Crystal record: Sb4O2S2TeSe (P-1)

Sb4O2S2TeSe was derived from Sb2OSSe (C2/m; itself a constructed crystal) by replacing 50% of the Se by Te in an ordered pattern, then rearranging the Te and Se atoms into a pattern of space group P-1.

r2SCAN+D3(BJ): meta-GGA DFT (VASP), gave the structure
HSE06+D3: hybrid DFT (VASP), relaxed for itself
rev-vdW-DF2: plane-wave DFT (VASP), relaxed for itself

Computing times, on virtual CPUs of a shared Intel Xeon server
Method | k-points | One run
r2SCAN+D3(BJ) (VASP) | 4×3×2 | not given
r2SCAN+D3(BJ) (GPAW) | 4×3×2 | 50 min on 8 CPUs
rev-vdW-DF2 (VASP) | 4×3×2 | not given
r2SCAN+D4 (VASP) | 4×3×2 | not given
r2SCAN-L (VASP) | 4×3×2 | not given
HSE06+D3 (VASP) | 3×2×2 | not given
LC-ωPBE (VASP) | 2×2×1 | not given
One run is the wall time to compute the 20-atom cell from scratch, at fixed geometry with those k-points, plus any analysis of its bands, orbitals and charges, which differs between methods. Semilocal runs correct the energies, forces and stresses of HSE06+D3 (VASP) for a coarse k-mesh, and a single run's time leaves them out.

Spin-orbit coupling is left out of the properties listed below, though the crystal holds Sb and Te. The formation energy's elemental references include the S8 molecule. HSE06+D3 (VASP): In tests on layered crystals, this functional mostly had a layer's own lattice within 1%, but put the layers 2 to 3% too far apart. The HSE06+D3 k-mesh is coarse, which can put its gap about 0.05 eV off.

Triclinic, P-1 (No. 2), with a = 6.116 Å, b = 8.184 Å, c = 10.784 Å, α = 100.8°, β = 103.0°, γ = 109.7°
O 2i (0.443, 0.094, 0.9325), 2i (0.564, 0.408, 0.0688)
S 2i (0.750, 0.041, 0.4119), 2i (0.248, 0.461, 0.5937)
Te 2i (0.049, 0.811, 0.1810)
Se 2i (0.035, 0.307, 0.1980)
Sb 2i (0.164, 0.146, 0.3970), 2i (0.166, 0.635, 0.3931), 2i (0.539, 0.667, 0.1317), 2i (0.549, 0.171, 0.1335)

Property | r2SCAN+D3(BJ) | HSE06+D3 | rev-vdW-DF2
Band gap (eV) | 0.86 | 1.31 | 0.51
Formation energy (eV/atom) | −0.675 | n/a | −0.663
Volume per atom (Å³) | 23.72 | 24.11 | 23.67
Harmonic-mean electron mass (m_e) | 0.260 | n/a | n/a

In r2SCAN+D3(BJ) the gap is indirect. LC-ωPBE typically makes a semiconductor's gap 4.5 eV too wide. The hybrid LC-ωPBE in the program VASP disagrees on the band gap, giving 5.50 eV.

At 0 K, the machine-learned potential MACE-MPA-0+D3(BJ) finds no imaginary vibration in a supercell of 80 atoms.